Relaxed structures from a DFT study of As on C's site at the single Shockley stacking fault (4,2) on (0001) in SiC (P63mc)

They can include metastable forms and reference structures, such as a clean host or a free molecule. Learned potentials proposed many of the starting structures, and made any amorphous part.

A guest at one site (AsC143Si144, charge +1), relaxed in r2SCAN:
288
Lattice="9.2357 -5.3322 0 0 10.6644 0 -1.5393 -0.8887 30.214" pbc="T T T"
Si 4.618 -2.667 0.005
Si 7.697 -2.667 0.005
Si 0 -0.001 0.005
Si 3.079 -0.001 0.004
Si 6.157 -0.001 0.005
Si 1.539 2.665 0.004
Si 4.618 2.665 0.005
Si 7.696 2.665 0.005
Si 0 5.332 0.005
Si 3.079 5.332 0.005
Si 6.157 5.331 0.005
Si 1.539 7.998 0.005
C 4.618 -2.667 1.895
C 7.697 -2.667 1.895
C 0 -0.001 1.895
C 3.079 -0.001 1.894
C 6.157 -0.001 1.895
C 1.539 2.665 1.894
C 4.618 2.665 1.895
C 7.697 2.665 1.895
C 0 5.332 1.895
C 3.079 5.332 1.895
C 6.157 5.331 1.895
C 1.539 7.998 1.895
Si 6.157 -3.556 2.516
Si 1.54 -0.889 2.517
Si 4.618 -0.889 2.516
Si 7.697 -0.889 2.516
Si 0 1.777 2.516
Si 3.079 1.777 2.516
Si 6.157 1.777 2.516
Si 1.539 4.443 2.516
Si 4.618 4.443 2.516
Si 7.697 4.443 2.517
Si 0 7.109 2.516
Si 3.079 7.109 2.516
C 6.157 -3.555 4.403
C 1.54 -0.889 4.403
C 4.618 -0.889 4.402
C 7.697 -0.889 4.403
C 0 1.777 4.403
C 3.079 1.777 4.403
C 6.157 1.777 4.403
C 1.539 4.443 4.402
C 4.618 4.443 4.403
C 7.697 4.443 4.403
C 0 7.109 4.403
C 3.079 7.109 4.403
Si 7.697 -4.444 5.025
Si 3.079 -1.778 5.024
Si 6.157 -1.778 5.024
Si 1.54 0.888 5.025
Si 4.618 0.888 5.024
Si 7.696 0.888 5.024
Si 0 3.555 5.024
Si 3.079 3.554 5.024
Si 6.157 3.554 5.024
Si 1.54 6.22 5.024
Si 4.618 6.22 5.024
Si 0 8.886 5.025
C 7.696 -4.444 6.913
C 3.08 -1.779 6.913
C 6.158 -1.777 6.912
C 1.54 0.888 6.913
C 4.618 0.887 6.912
C 7.696 0.888 6.912
C 0 3.555 6.913
C 3.078 3.555 6.912
C 6.156 3.553 6.913
C 1.54 6.22 6.912
C 4.618 6.219 6.912
C 0 8.886 6.913
Si 4.62 -2.668 7.536
Si 7.696 -2.666 7.536
Si 0 -0.001 7.536
Si 3.08 -0.001 7.536
Si 6.157 -0.001 7.539
Si 1.54 2.666 7.536
Si 4.616 2.664 7.536
Si 7.696 2.665 7.536
Si 0 5.334 7.536
Si 3.079 5.332 7.539
Si 6.156 5.331 7.536
Si 1.54 7.997 7.536
C 4.624 -2.67 9.431
C 7.697 -2.665 9.432
C 0 -0.001 9.433
C 3.08 -0.002 9.432
C 6.157 -0.001 9.437
C 1.539 2.668 9.432
C 4.612 2.662 9.431
C 7.694 2.665 9.432
C 0 5.338 9.431
C 3.079 5.332 9.437
C 6.156 5.33 9.432
C 1.542 7.997 9.432
Si 7.695 -4.443 10.044
Si 3.087 -1.783 10.041
Si 1.541 0.889 10.044
Si 6.15 3.55 10.041
Si 0 3.563 10.041
Si 0 8.884 10.044
Si 6.159 -1.778 10.053
Si 4.617 0.887 10.053
Si 7.696 0.89 10.053
Si 3.077 3.554 10.053
Si 1.54 6.222 10.053
Si 4.619 6.219 10.053
C 7.695 -4.443 11.938
C 3.095 -1.788 11.927
C 6.161 -1.778 11.949
C 1.541 0.889 11.938
C 4.616 0.885 11.949
C 7.695 0.891 11.949
C 6.141 3.545 11.927
C 0 3.573 11.927
C 3.075 3.554 11.949
C 1.541 6.223 11.949
C 4.62 6.218 11.949
C 0 8.884 11.938
Si 1.564 -0.904 12.523
Si 0 1.805 12.523
Si 7.672 4.429 12.523
Si 6.157 -3.555 12.569
Si 4.622 -0.892 12.568
Si 7.697 -0.885 12.568
Si 3.079 1.777 12.568
Si 6.153 1.775 12.568
Si 1.539 4.448 12.568
Si 4.614 4.441 12.568
Si 0 7.108 12.568
Si 3.083 7.107 12.568
C 1.573 -0.909 14.41
C 0 1.816 14.41
C 7.663 4.423 14.41
C 6.155 -3.554 14.469
C 4.62 -0.891 14.466
C 7.697 -0.887 14.466
C 3.081 1.778 14.469
C 6.155 1.776 14.466
C 1.539 4.446 14.466
C 4.616 4.441 14.466
C 0 7.106 14.469
C 3.082 7.108 14.466
Si 0 -0.001 14.776
Si 4.614 -2.665 15.098
Si 7.686 -2.659 15.086
Si 3.09 0.005 15.086
Si 6.157 -0.001 15.089
Si 1.55 2.673 15.086
Si 4.622 2.668 15.098
Si 7.696 2.653 15.086
Si 0 5.328 15.098
Si 3.079 5.332 15.089
Si 6.146 5.337 15.086
Si 1.54 7.985 15.086
C 4.61 -2.662 16.994
C 7.664 -2.614 16.992
As 0 0 16.97
C 3.14 0.001 16.992
C 6.157 0 16.982
C 7.667 2.611 16.992
C 1.572 2.718 16.992
C 4.626 2.67 16.994
C 0 5.323 16.994
C 3.079 5.332 16.982
C 6.096 5.333 16.992
C 1.569 7.944 16.992
Si 3.081 -1.779 17.644
Si 6.13 -1.744 17.63
Si 7.681 0.848 17.63
Si 4.661 0.895 17.63
Si 0 3.557 17.644
Si 3.106 3.588 17.63
Si 6.155 3.553 17.644
Si 1.555 6.18 17.63
Si 4.575 6.228 17.63
Si 7.452 -4.303 17.729
Si 1.784 1.029 17.729
Si 0 8.605 17.729
C 3.074 -1.775 19.535
C 6.151 -1.772 19.526
C 4.626 0.891 19.526
C 7.695 0.88 19.526
C 0 3.549 19.535
C 3.085 3.56 19.526
C 6.162 3.557 19.535
C 1.541 6.212 19.526
C 4.61 6.223 19.526
C 7.662 -4.424 19.574
C 1.574 0.908 19.574
C 0 8.847 19.574
Si 0 0 20.149
Si 4.616 -2.665 20.163
Si 7.688 -2.646 20.186
Si 3.101 -0.003 20.186
Si 6.157 0 20.166
Si 7.683 2.648 20.186
Si 1.548 2.686 20.186
Si 4.62 2.667 20.163
Si 0 5.329 20.163
Si 3.079 5.332 20.166
Si 6.136 5.329 20.186
Si 1.553 7.981 20.186
C 4.619 -2.667 22.044
C 0 0 22.031
C 6.157 -0.001 22.046
C 4.617 2.665 22.044
C 0 5.333 22.044
C 3.079 5.332 22.046
C 7.695 -2.659 22.056
C 3.086 -0.003 22.056
C 1.541 2.673 22.056
C 7.691 2.661 22.056
C 6.15 5.329 22.056
C 1.545 7.993 22.056
Si 6.156 -3.554 22.686
Si 1.541 -0.89 22.681
Si 4.622 -0.892 22.689
Si 7.697 -0.884 22.689
Si 0 1.779 22.681
Si 3.08 1.778 22.686
Si 6.152 1.775 22.689
Si 1.539 4.448 22.689
Si 4.614 4.44 22.689
Si 7.695 4.442 22.681
Si 0 7.107 22.686
Si 3.084 7.107 22.689
C 6.157 -3.555 24.57
C 1.539 -0.889 24.566
C 4.62 -0.891 24.572
C 7.697 -0.887 24.572
C 0 1.776 24.566
C 3.079 1.777 24.57
C 6.155 1.776 24.572
C 1.539 4.445 24.572
C 4.616 4.441 24.572
C 7.697 4.443 24.566
C 0 7.109 24.57
C 3.081 7.108 24.572
Si 4.619 -2.667 25.201
Si 7.697 -2.666 25.197
Si 0 -0.001 25.197
Si 3.079 -0.001 25.197
Si 6.157 -0.001 25.201
Si 1.539 2.666 25.197
Si 4.617 2.665 25.201
Si 7.696 2.666 25.197
Si 0 5.333 25.201
Si 3.079 5.332 25.201
Si 6.157 5.331 25.197
Si 1.54 7.998 25.197
C 4.619 -2.667 27.08
C 7.697 -2.667 27.078
C 0 -0.001 27.077
C 3.079 -0.001 27.078
C 6.157 -0.001 27.08
C 1.539 2.665 27.078
C 4.618 2.665 27.08
C 7.696 2.666 27.078
C 0 5.332 27.08
C 3.079 5.332 27.08
C 6.157 5.331 27.078
C 1.54 7.998 27.078
Si 7.697 -4.444 27.705
Si 3.079 -1.778 27.706
Si 6.158 -1.778 27.707
Si 1.539 0.888 27.705
Si 4.618 0.888 27.707
Si 7.696 0.889 27.707
Si 0 3.554 27.706
Si 3.078 3.554 27.707
Si 6.157 3.554 27.706
Si 1.54 6.221 27.707
Si 4.618 6.22 27.707
Si 0 8.887 27.705
C 7.697 -4.444 29.588
C 3.079 -1.778 29.588
C 6.158 -1.778 29.589
C 1.539 0.888 29.588
C 4.618 0.888 29.589
C 7.697 0.888 29.589
C 0 3.554 29.588
C 3.078 3.554 29.589
C 6.157 3.554 29.588
C 1.539 6.221 29.589
C 4.618 6.22 29.589
C 0 8.886 29.588

A guest at one site (AsC143Si144, charge +1), relaxed in r2SCAN:
288
Lattice="9.2357 -5.3322 0 0 10.6644 0 -1.5393 -0.8887 30.214" pbc="T T T"
Si 4.617 -2.666 -0.002
Si 7.696 -2.666 -0.002
Si -0.001 0 -0.002
Si 3.078 0 -0.002
Si 6.157 0 -0.002
Si 1.539 2.666 -0.002
Si 4.617 2.666 -0.002
Si 7.696 2.666 -0.002
Si 0 5.332 -0.002
Si 3.078 5.332 -0.002
Si 6.156 5.332 -0.002
Si 1.539 7.998 -0.002
C 4.617 -2.666 1.89
C 7.696 -2.666 1.89
C 0 0 1.89
C 3.078 0 1.891
C 6.157 0 1.89
C 1.539 2.666 1.891
C 4.617 2.666 1.89
C 7.696 2.666 1.89
C 0 5.332 1.89
C 3.078 5.332 1.89
C 6.157 5.332 1.89
C 1.539 7.998 1.89
Si 6.157 -3.555 2.508
Si 1.539 -0.889 2.51
Si 4.617 -0.889 2.51
Si 7.696 -0.889 2.509
Si -0.001 1.777 2.51
Si 3.078 1.777 2.51
Si 6.157 1.777 2.51
Si 1.539 4.443 2.51
Si 4.618 4.443 2.51
Si 7.696 4.443 2.51
Si 0 7.11 2.508
Si 3.078 7.11 2.51
C 6.157 -3.555 4.396
C 1.539 -0.889 4.399
C 4.618 -0.889 4.399
C 7.696 -0.889 4.398
C -0.001 1.777 4.399
C 3.078 1.777 4.4
C 6.157 1.777 4.399
C 1.539 4.444 4.399
C 4.618 4.444 4.399
C 7.697 4.443 4.399
C 0 7.109 4.396
C 3.078 7.109 4.398
Si 7.695 -4.443 5.017
Si 3.079 -1.779 5.019
Si 6.157 -1.779 5.017
Si 1.539 0.888 5.018
Si 4.618 0.888 5.018
Si 7.698 0.889 5.017
Si -0.001 3.555 5.019
Si 3.079 3.555 5.018
Si 6.158 3.555 5.019
Si 1.538 6.222 5.017
Si 4.619 6.222 5.017
Si 0 8.885 5.017
C 7.694 -4.443 6.908
C 3.079 -1.78 6.91
C 6.158 -1.781 6.908
C 1.537 0.887 6.909
C 4.62 0.887 6.909
C 7.7 0.889 6.908
C -0.001 3.555 6.91
C 3.079 3.557 6.909
C 6.159 3.555 6.91
C 1.538 6.223 6.908
C 4.62 6.223 6.908
C -0.001 8.884 6.908
Si 4.619 -2.666 7.535
Si 7.697 -2.668 7.535
Si -0.007 -0.005 7.525
Si 3.079 -0.003 7.528
Si 6.165 -0.005 7.525
Si 1.537 2.667 7.528
Si 4.62 2.667 7.528
Si 7.697 2.664 7.535
Si 0.002 5.332 7.535
Si 3.079 5.34 7.524
Si 6.156 5.332 7.535
Si 1.539 7.999 7.535
C 4.62 -2.664 9.436
C 7.699 -2.67 9.436
C -0.016 -0.01 9.416
C 3.079 -0.003 9.426
C 6.174 -0.01 9.416
C 1.538 2.666 9.426
C 4.62 2.667 9.426
C 7.696 2.663 9.436
C 0.004 5.332 9.436
C 6.155 5.332 9.436
C 3.079 5.351 9.416
C 1.538 8.001 9.436
Si 1.516 0.874 10.009
Si 4.643 0.874 10.009
Si 3.079 3.582 10.009
Si 7.693 -4.446 10.053
Si 3.079 -1.779 10.053
Si 6.162 -1.78 10.053
Si 7.701 0.886 10.053
Si 0 3.555 10.053
Si 6.159 3.555 10.053
Si 1.54 6.225 10.053
Si 4.619 6.225 10.053
Si -0.003 8.884 10.053
C 1.507 0.869 11.897
C 4.652 0.869 11.897
C 3.08 3.592 11.897
C 7.695 -4.446 11.951
C 3.08 -1.781 11.952
C 6.161 -1.779 11.951
C 7.7 0.886 11.951
C -0.001 3.555 11.952
C 6.161 3.555 11.952
C 1.541 6.223 11.951
C 4.618 6.223 11.951
C -0.001 8.885 11.951
Si 3.08 1.777 12.27
Si 6.158 -3.556 12.576
Si 1.54 -0.903 12.571
Si 4.619 -0.903 12.571
Si 7.694 -0.888 12.581
Si -0.01 1.783 12.571
Si 6.17 1.783 12.571
Si 1.529 4.449 12.571
Si 4.63 4.45 12.571
Si 7.701 4.445 12.581
Si 0.001 7.109 12.576
Si 3.08 7.105 12.581
C 6.158 -3.556 14.471
C 1.512 -0.945 14.477
C 4.648 -0.944 14.477
C 7.69 -0.885 14.477
C -0.061 1.779 14.477
As 3.08 1.777 14.468
C 6.22 1.779 14.477
C 7.705 4.447 14.477
C 1.507 4.495 14.477
C 4.652 4.495 14.477
C 0.001 7.109 14.471
C 3.079 7.1 14.477
Si 4.631 -2.708 15.112
Si 7.655 -2.657 15.112
Si -0.003 -0.003 15.119
Si 6.162 -0.003 15.119
Si 7.74 2.675 15.112
Si 3.08 5.336 15.119
Si -0.028 5.363 15.112
Si 6.188 5.363 15.112
Si 1.528 7.956 15.112
Si 3.079 -0.284 15.212
Si 1.295 2.807 15.212
Si 4.864 2.807 15.212
C 4.617 -2.677 17.002
C 7.689 -2.661 17.002
C 0.002 0 17.001
C 6.157 0 17.001
C 7.705 2.671 17.002
C -0.008 5.335 17.002
C 3.079 5.33 17.001
C 6.167 5.335 17.002
C 1.541 7.988 17.002
C 3.079 -0.04 17.052
C 1.507 2.685 17.052
C 4.652 2.685 17.052
Si 7.699 -4.437 17.644
Si 6.151 -1.78 17.644
Si 1.53 0.882 17.649
Si 4.628 0.882 17.649
Si 7.695 0.895 17.644
Si 3.079 3.565 17.649
Si 1.535 6.215 17.644
Si 4.624 6.215 17.644
Si 0.008 8.885 17.644
Si 3.079 -1.813 17.679
Si -0.029 3.571 17.679
Si 6.188 3.571 17.679
C 7.699 -4.44 19.531
C 6.153 -1.778 19.531
C 1.54 0.888 19.532
C 4.618 0.888 19.532
C 7.694 0.892 19.531
C 3.079 3.554 19.532
C 1.538 6.217 19.531
C 4.62 6.217 19.531
C 0.005 8.887 19.531
C 3.079 -1.791 19.551
C -0.011 3.561 19.551
C 6.169 3.561 19.551
Si 4.62 -2.673 20.17
Si 7.69 -2.665 20.17
Si 0.001 0 20.163
Si 3.079 -0.003 20.164
Si 6.157 0 20.163
Si 1.537 2.667 20.164
Si 4.621 2.667 20.164
Si 7.703 2.667 20.17
Si -0.004 5.337 20.17
Si 3.079 5.331 20.163
Si 6.162 5.337 20.17
Si 1.537 7.992 20.17
C 4.62 -2.668 22.047
C 7.694 -2.667 22.046
C 0 0 22.042
C 3.079 -0.001 22.042
C 6.157 0 22.042
C 1.539 2.666 22.042
C 4.618 2.666 22.042
C 7.699 2.665 22.047
C -0.001 5.334 22.046
C 3.079 5.332 22.042
C 6.158 5.334 22.047
C 1.538 7.996 22.047
Si 6.157 -3.555 22.684
Si 1.539 -0.889 22.678
Si 4.618 -0.889 22.678
Si 7.696 -0.889 22.679
Si -0.001 1.777 22.678
Si 3.079 1.777 22.677
Si 6.158 1.777 22.678
Si 1.539 4.444 22.678
Si 4.618 4.444 22.678
Si 7.697 4.444 22.679
Si 0 7.109 22.684
Si 3.079 7.109 22.679
C 6.157 -3.555 24.568
C 1.539 -0.889 24.564
C 4.617 -0.889 24.564
C 7.696 -0.889 24.565
C 0 1.777 24.564
C 3.078 1.777 24.563
C 6.157 1.777 24.564
C 1.539 4.443 24.564
C 4.618 4.443 24.564
C 7.696 4.444 24.565
C 0 7.109 24.568
C 3.078 7.109 24.565
Si 4.617 -2.666 25.192
Si 7.696 -2.666 25.192
Si 0 0 25.191
Si 3.078 0 25.19
Si 6.157 0 25.191
Si 1.539 2.666 25.19
Si 4.617 2.666 25.19
Si 7.696 2.666 25.192
Si 0 5.332 25.192
Si 3.078 5.332 25.191
Si 6.157 5.332 25.192
Si 1.539 7.998 25.192
C 4.617 -2.666 27.074
C 7.696 -2.666 27.074
C 0 0 27.073
C 3.078 0 27.073
C 6.157 0 27.073
C 1.539 2.666 27.073
C 4.617 2.666 27.073
C 7.696 2.666 27.074
C 0 5.332 27.074
C 3.078 5.332 27.073
C 6.157 5.332 27.074
C 1.539 7.999 27.074
Si 7.696 -4.444 27.699
Si 3.078 -1.777 27.7
Si 6.157 -1.777 27.699
Si 1.539 0.889 27.699
Si 4.617 0.889 27.699
Si 7.696 0.889 27.699
Si 0 3.555 27.7
Si 3.078 3.555 27.699
Si 6.156 3.555 27.7
Si 1.539 6.221 27.699
Si 4.617 6.221 27.699
Si -0.001 8.887 27.699
C 7.696 -4.444 29.584
C 3.078 -1.777 29.584
C 6.157 -1.777 29.584
C 1.539 0.889 29.584
C 4.617 0.889 29.583
C 7.696 0.889 29.584
C 0 3.555 29.584
C 3.078 3.555 29.583
C 6.156 3.555 29.584
C 1.539 6.221 29.584
C 4.617 6.221 29.584
C -0.001 8.887 29.584

A guest at one site (AsC143Si144, charge +1), relaxed in r2SCAN:
288
Lattice="9.2357 -5.3322 0 0 10.6644 0 -1.5393 -0.8887 30.214" pbc="T T T"
Si 4.618 -2.666 0.012
Si 7.697 -2.667 0.012
Si 0 -0.001 0.011
Si 3.079 0 0.01
Si 6.158 -0.001 0.011
Si 1.54 2.665 0.01
Si 4.618 2.666 0.01
Si 7.696 2.666 0.012
Si 0.001 5.331 0.012
Si 3.079 5.332 0.011
Si 6.157 5.331 0.012
Si 1.54 7.998 0.012
C 4.618 -2.666 1.9
C 7.697 -2.666 1.9
C 0 0 1.899
C 3.079 0 1.899
C 6.157 0 1.899
C 1.54 2.666 1.899
C 4.618 2.666 1.898
C 7.696 2.666 1.9
C 0 5.332 1.9
C 3.079 5.332 1.899
C 6.157 5.332 1.9
C 1.54 7.998 1.9
Si 6.157 -3.555 2.523
Si 1.54 -0.889 2.523
Si 4.618 -0.889 2.523
Si 7.697 -0.889 2.523
Si 0.001 1.777 2.523
Si 3.079 1.777 2.523
Si 6.157 1.777 2.523
Si 1.54 4.443 2.523
Si 4.618 4.443 2.523
Si 7.697 4.443 2.523
Si 0 7.109 2.523
Si 3.079 7.109 2.523
C 6.157 -3.555 4.408
C 1.54 -0.889 4.408
C 4.618 -0.889 4.407
C 7.697 -0.889 4.408
C 0 1.777 4.408
C 3.079 1.777 4.407
C 6.157 1.777 4.408
C 1.54 4.443 4.407
C 4.618 4.443 4.407
C 7.697 4.443 4.408
C 0 7.109 4.408
C 3.079 7.109 4.408
Si 7.697 -4.444 5.031
Si 3.079 -1.778 5.031
Si 6.157 -1.778 5.031
Si 1.54 0.888 5.031
Si 4.618 0.888 5.031
Si 7.697 0.888 5.031
Si 0 3.555 5.031
Si 3.079 3.555 5.031
Si 6.157 3.554 5.031
Si 1.54 6.22 5.031
Si 4.618 6.22 5.031
Si 0 8.887 5.031
C 7.696 -4.444 6.917
C 3.079 -1.778 6.917
C 6.158 -1.778 6.918
C 1.54 0.888 6.918
C 4.618 0.888 6.917
C 7.697 0.888 6.918
C 0 3.555 6.917
C 3.079 3.555 6.917
C 6.157 3.554 6.918
C 1.54 6.221 6.918
C 4.618 6.22 6.918
C 0 8.886 6.917
Si 4.619 -2.667 7.544
Si 7.697 -2.667 7.543
Si 0 -0.001 7.544
Si 3.079 -0.001 7.544
Si 6.158 -0.001 7.544
Si 1.54 2.666 7.544
Si 4.618 2.665 7.543
Si 7.696 2.665 7.544
Si 0 5.332 7.544
Si 3.079 5.332 7.544
Si 6.157 5.332 7.544
Si 1.54 7.998 7.543
C 4.619 -2.667 9.439
C 7.698 -2.667 9.436
C 0 -0.001 9.437
C 3.079 -0.001 9.437
C 6.159 -0.001 9.439
C 1.54 2.666 9.437
C 4.617 2.665 9.436
C 7.696 2.665 9.439
C 0 5.333 9.439
C 3.079 5.333 9.439
C 6.156 5.331 9.439
C 1.54 7.999 9.436
Si 7.696 -4.445 10.054
Si 3.08 -1.778 10.054
Si 6.16 -1.78 10.055
Si 1.54 0.888 10.054
Si 4.619 0.888 10.054
Si 7.697 0.888 10.059
Si 0 3.555 10.054
Si 3.079 3.555 10.054
Si 6.155 3.553 10.055
Si 1.54 6.224 10.055
Si 4.618 6.22 10.059
Si 0 8.886 10.054
C 7.696 -4.446 11.945
C 3.081 -1.779 11.945
C 6.164 -1.782 11.944
C 1.54 0.888 11.944
C 4.62 0.886 11.945
C 0.001 3.556 11.945
C 3.078 3.556 11.945
C 6.152 3.551 11.944
C 1.54 6.227 11.945
C -0.002 8.886 11.945
C 7.697 0.888 11.952
C 4.618 6.22 11.952
Si 6.159 -3.557 12.57
Si 1.54 -0.892 12.558
Si 4.626 -0.894 12.557
Si 7.699 -0.891 12.57
Si -0.001 1.778 12.558
Si 3.081 1.778 12.559
Si 6.156 1.775 12.57
Si 4.616 4.442 12.57
Si 7.689 4.438 12.557
Si 1.54 4.452 12.557
Si 0 7.111 12.57
Si 3.079 7.111 12.57
C 4.635 -0.899 14.444
C 7.681 4.433 14.444
C 1.54 4.461 14.444
C 6.161 -3.559 14.467
C 1.54 -0.891 14.452
C 7.702 -0.891 14.467
C -0.001 1.777 14.452
C 3.081 1.777 14.452
C 6.154 1.773 14.467
C 4.614 4.441 14.467
C 0 7.113 14.467
C 3.08 7.113 14.467
Si -0.023 -0.015 15.037
Si 3.103 -0.015 15.037
Si 1.54 2.692 15.037
Si 4.624 -2.67 15.083
Si 7.7 -2.669 15.087
Si 6.163 -0.005 15.083
Si 4.616 2.663 15.087
Si 7.692 2.662 15.083
Si 0.002 5.337 15.083
Si 3.079 5.337 15.083
Si 6.153 5.327 15.083
Si 1.54 8 15.087
C -0.031 -0.02 16.922
C 3.111 -0.02 16.922
C 1.54 2.701 16.922
C 4.626 -2.669 16.98
C 7.703 -2.671 16.991
C 6.163 -0.007 16.98
C 4.613 2.661 16.991
C 7.69 2.663 16.98
C 0.003 5.337 16.98
C 3.077 5.337 16.98
C 6.154 5.325 16.98
C 1.54 8.003 16.991
Si 1.54 0.887 17.304
Si 7.687 -4.451 17.605
Si 3.09 -1.785 17.605
Si 6.162 -1.781 17.616
Si 4.629 0.881 17.606
Si 7.697 0.887 17.61
Si 0.001 3.565 17.606
Si 3.079 3.565 17.605
Si 6.154 3.551 17.616
Si 1.54 6.224 17.616
Si 4.619 6.219 17.61
Si -0.009 8.88 17.605
C 7.636 -4.453 19.516
C 3.117 -1.828 19.516
C 6.168 -1.785 19.517
As 1.541 0.887 19.511
C 4.68 0.879 19.516
C 7.698 0.887 19.511
C 6.148 3.547 19.517
C -0.023 3.61 19.516
C 3.104 3.61 19.516
C 1.54 6.23 19.517
C 4.619 6.219 19.511
C -0.036 8.836 19.516
Si 4.651 -2.699 20.15
Si 7.698 -2.668 20.153
Si 6.201 -0.014 20.15
Si 7.666 2.633 20.15
Si 4.619 2.664 20.153
Si 6.115 5.319 20.15
Si -0.01 5.374 20.15
Si 3.091 5.374 20.15
Si 1.54 7.997 20.153
Si -0.245 -0.144 20.254
Si 3.326 -0.144 20.254
Si 1.54 2.949 20.254
C 4.628 -2.672 22.04
C 7.699 -2.669 22.037
C 6.166 -0.008 22.04
C 4.617 2.663 22.037
C 7.688 2.661 22.04
C 0.002 5.341 22.04
C 3.078 5.341 22.04
C 6.15 5.325 22.04
C 1.54 7.999 22.037
C -0.033 -0.021 22.092
C 3.113 -0.021 22.092
C 1.54 2.703 22.092
Si 6.161 -3.563 22.682
Si 1.54 -0.902 22.688
Si 4.65 -0.908 22.718
Si 7.705 -0.889 22.682
Si -0.009 1.782 22.688
Si 3.09 1.782 22.688
Si 6.156 1.769 22.682
Si 4.611 4.444 22.682
Si 7.667 4.424 22.718
Si 1.54 4.478 22.718
Si -0.004 7.114 22.682
Si 3.084 7.114 22.682
C 6.16 -3.56 24.569
C 1.54 -0.889 24.57
C 4.63 -0.897 24.589
C 7.702 -0.89 24.569
C 0.001 1.776 24.57
C 3.079 1.776 24.57
C 6.155 1.773 24.569
C 4.614 4.442 24.569
C 7.685 4.436 24.589
C 1.54 4.456 24.589
C -0.001 7.113 24.569
C 3.081 7.113 24.569
Si 4.623 -2.672 25.208
Si 7.697 -2.667 25.201
Si -0.002 -0.003 25.202
Si 3.082 -0.003 25.202
Si 6.164 -0.002 25.208
Si 1.54 2.668 25.202
Si 4.618 2.665 25.201
Si 7.693 2.66 25.208
Si -0.002 5.337 25.208
Si 3.082 5.337 25.208
Si 6.151 5.33 25.208
Si 1.54 7.998 25.201
C 4.619 -2.67 27.085
C 7.697 -2.667 27.081
C 0 -0.001 27.081
C 3.08 -0.001 27.081
C 6.16 0 27.085
C 1.54 2.666 27.081
C 4.618 2.665 27.081
C 7.696 2.663 27.085
C -0.001 5.334 27.085
C 3.081 5.334 27.085
C 6.155 5.332 27.085
C 1.54 7.998 27.081
Si 7.696 -4.444 27.712
Si 3.079 -1.779 27.712
Si 6.159 -1.779 27.713
Si 1.54 0.888 27.711
Si 4.619 0.888 27.712
Si 7.697 0.888 27.718
Si 0 3.555 27.712
Si 3.079 3.555 27.712
Si 6.157 3.554 27.713
Si 1.54 6.221 27.713
Si 4.618 6.22 27.718
Si 0 8.886 27.712
C 7.697 -4.444 29.592
C 3.079 -1.778 29.592
C 6.158 -1.778 29.593
C 1.54 0.888 29.591
C 4.618 0.888 29.592
C 7.697 0.888 29.596
C 0 3.554 29.592
C 3.079 3.554 29.592
C 6.157 3.554 29.593
C 1.54 6.221 29.593
C 4.618 6.22 29.596
C 0 8.886 29.592
